Relaxed structures from a DFT study of a single Ir adatom on Ir(111) with Cu in a quarter of its top layer

They can include metastable forms and reference structures, such as a clean host or a free molecule. Learned potentials proposed many of the starting structures, and made any amorphous part.

A clean slab (Cu4Ir60), relaxed in r2SCAN+rVV10 with the first 32 atoms held:
64
Lattice="10.8442 0 0 5.4221 9.3913 0 0 0 22.1" pbc="T T F"
Ir 1.355 0.783 2
Ir 4.067 0.783 2
Ir 6.778 0.783 2
Ir 9.489 0.783 2
Ir 2.711 3.13 2
Ir 5.422 3.13 2
Ir 8.133 3.13 2
Ir 10.844 3.13 2
Ir 4.067 5.478 2
Ir 6.778 5.478 2
Ir 9.489 5.478 2
Ir 12.2 5.478 2
Ir 5.422 7.826 2
Ir 8.133 7.826 2
Ir 10.844 7.826 2
Ir 13.555 7.826 2
Ir 2.711 1.565 4.214
Ir 5.422 1.565 4.214
Ir 8.133 1.565 4.214
Ir 10.844 1.565 4.214
Ir 4.067 3.913 4.214
Ir 6.778 3.913 4.214
Ir 9.489 3.913 4.214
Ir 12.2 3.913 4.214
Ir 5.422 6.261 4.214
Ir 8.133 6.261 4.214
Ir 10.844 6.261 4.214
Ir 13.555 6.261 4.214
Ir 6.778 8.609 4.214
Ir 9.489 8.609 4.214
Ir 12.2 8.609 4.214
Ir 14.911 8.609 4.214
Ir 0.002 0.001 6.383
Ir 2.709 0.001 6.383
Ir 5.424 0.001 6.383
Ir 8.131 0.001 6.383
Ir 1.355 2.346 6.383
Ir 4.067 2.348 6.403
Ir 6.778 2.346 6.383
Ir 9.489 2.348 6.403
Ir 2.713 4.697 6.383
Ir 5.42 4.697 6.383
Ir 8.135 4.697 6.383
Ir 10.842 4.697 6.383
Ir 4.067 7.042 6.383
Ir 6.778 7.043 6.403
Ir 9.489 7.042 6.383
Ir 12.2 7.043 6.403
Cu 1.355 0.783 8.635
Ir 4.067 0.779 8.551
Cu 6.778 0.783 8.635
Ir 9.489 0.779 8.551
Ir 2.708 3.132 8.551
Ir 5.425 3.132 8.551
Ir 8.13 3.132 8.551
Ir 10.847 3.132 8.551
Cu 4.067 5.478 8.635
Ir 6.778 5.475 8.551
Cu 9.489 5.478 8.635
Ir 12.2 5.475 8.551
Ir 5.419 7.828 8.551
Ir 8.136 7.828 8.551
Ir 10.841 7.828 8.551
Ir 13.558 7.828 8.551

A clean slab (Cu4Ir60), relaxed in PBEsol with the first 32 atoms held:
64
Lattice="10.834 0 0 5.417 9.3825 0 0 0 22.0792" pbc="T T F"
Ir 1.354 0.782 1.998
Ir 4.063 0.782 1.998
Ir 6.771 0.782 1.998
Ir 9.48 0.782 1.998
Ir 2.708 3.127 1.998
Ir 5.417 3.127 1.998
Ir 8.126 3.127 1.998
Ir 10.834 3.127 1.998
Ir 4.063 5.473 1.998
Ir 6.771 5.473 1.998
Ir 9.48 5.473 1.998
Ir 12.188 5.473 1.998
Ir 5.417 7.819 1.998
Ir 8.126 7.819 1.998
Ir 10.834 7.819 1.998
Ir 13.543 7.819 1.998
Ir 2.708 1.564 4.21
Ir 5.417 1.564 4.21
Ir 8.126 1.564 4.21
Ir 10.834 1.564 4.21
Ir 4.063 3.909 4.21
Ir 6.771 3.909 4.21
Ir 9.48 3.909 4.21
Ir 12.188 3.909 4.21
Ir 5.417 6.255 4.21
Ir 8.126 6.255 4.21
Ir 10.834 6.255 4.21
Ir 13.543 6.255 4.21
Ir 6.771 8.601 4.21
Ir 9.48 8.601 4.21
Ir 12.188 8.601 4.21
Ir 14.897 8.601 4.21
Ir 0.002 0.001 6.378
Ir 2.707 0.001 6.378
Ir 5.419 0.001 6.378
Ir 8.124 0.001 6.378
Ir 1.354 2.344 6.378
Ir 4.063 2.346 6.397
Ir 6.771 2.344 6.378
Ir 9.48 2.346 6.397
Ir 2.71 4.692 6.378
Ir 5.415 4.692 6.378
Ir 8.127 4.692 6.378
Ir 10.832 4.692 6.378
Ir 4.063 7.035 6.378
Ir 6.771 7.037 6.397
Ir 9.48 7.035 6.378
Ir 12.188 7.037 6.397
Ir 4.063 0.778 8.541
Ir 9.48 0.778 8.541
Ir 2.705 3.13 8.541
Ir 5.42 3.13 8.541
Ir 8.122 3.13 8.541
Ir 10.838 3.13 8.541
Ir 6.771 5.469 8.541
Ir 12.188 5.469 8.541
Ir 5.413 7.821 8.541
Ir 8.129 7.821 8.541
Ir 10.831 7.821 8.541
Ir 13.546 7.821 8.541
Cu 1.354 0.782 8.619
Cu 6.771 0.782 8.619
Cu 4.063 5.473 8.619
Cu 9.48 5.473 8.619

A clean slab (Cu4Ir60), relaxed in RPBE with the first 32 atoms held:
64
Lattice="10.9924 0 0 5.4962 9.5197 0 0 0 22.4021" pbc="T T F"
Ir 1.374 0.793 2.027
Ir 4.122 0.793 2.027
Ir 6.87 0.793 2.027
Ir 9.618 0.793 2.027
Ir 2.748 3.173 2.027
Ir 5.496 3.173 2.027
Ir 8.244 3.173 2.027
Ir 10.992 3.173 2.027
Ir 4.122 5.553 2.027
Ir 6.87 5.553 2.027
Ir 9.618 5.553 2.027
Ir 12.366 5.553 2.027
Ir 5.496 7.933 2.027
Ir 8.244 7.933 2.027
Ir 10.992 7.933 2.027
Ir 13.741 7.933 2.027
Ir 2.748 1.587 4.271
Ir 5.496 1.587 4.271
Ir 8.244 1.587 4.271
Ir 10.992 1.587 4.271
Ir 4.122 3.967 4.271
Ir 6.87 3.967 4.271
Ir 9.618 3.967 4.271
Ir 12.367 3.967 4.271
Ir 5.496 6.346 4.271
Ir 8.244 6.346 4.271
Ir 10.992 6.346 4.271
Ir 13.741 6.346 4.271
Ir 6.87 8.726 4.271
Ir 9.618 8.726 4.271
Ir 12.366 8.726 4.271
Ir 15.115 8.726 4.271
Ir 0.002 0.001 6.467
Ir 2.747 0.001 6.467
Ir 5.498 0.001 6.467
Ir 8.243 0.001 6.467
Ir 1.374 2.378 6.467
Ir 4.122 2.38 6.489
Ir 6.87 2.378 6.467
Ir 9.618 2.38 6.489
Ir 2.75 4.761 6.467
Ir 5.495 4.761 6.467
Ir 8.246 4.761 6.467
Ir 10.991 4.761 6.467
Ir 4.122 7.138 6.467
Ir 6.87 7.14 6.489
Ir 9.618 7.138 6.467
Ir 12.367 7.14 6.489
Ir 4.122 0.788 8.665
Ir 9.618 0.788 8.665
Ir 2.744 3.176 8.665
Ir 5.5 3.176 8.665
Ir 8.24 3.176 8.665
Ir 10.997 3.176 8.665
Ir 6.87 5.548 8.665
Ir 12.367 5.548 8.665
Ir 5.492 7.936 8.665
Ir 8.248 7.936 8.665
Ir 10.988 7.936 8.665
Ir 13.745 7.936 8.665
Cu 1.374 0.793 8.783
Cu 6.87 0.793 8.783
Cu 4.122 5.553 8.783
Cu 9.618 5.553 8.783
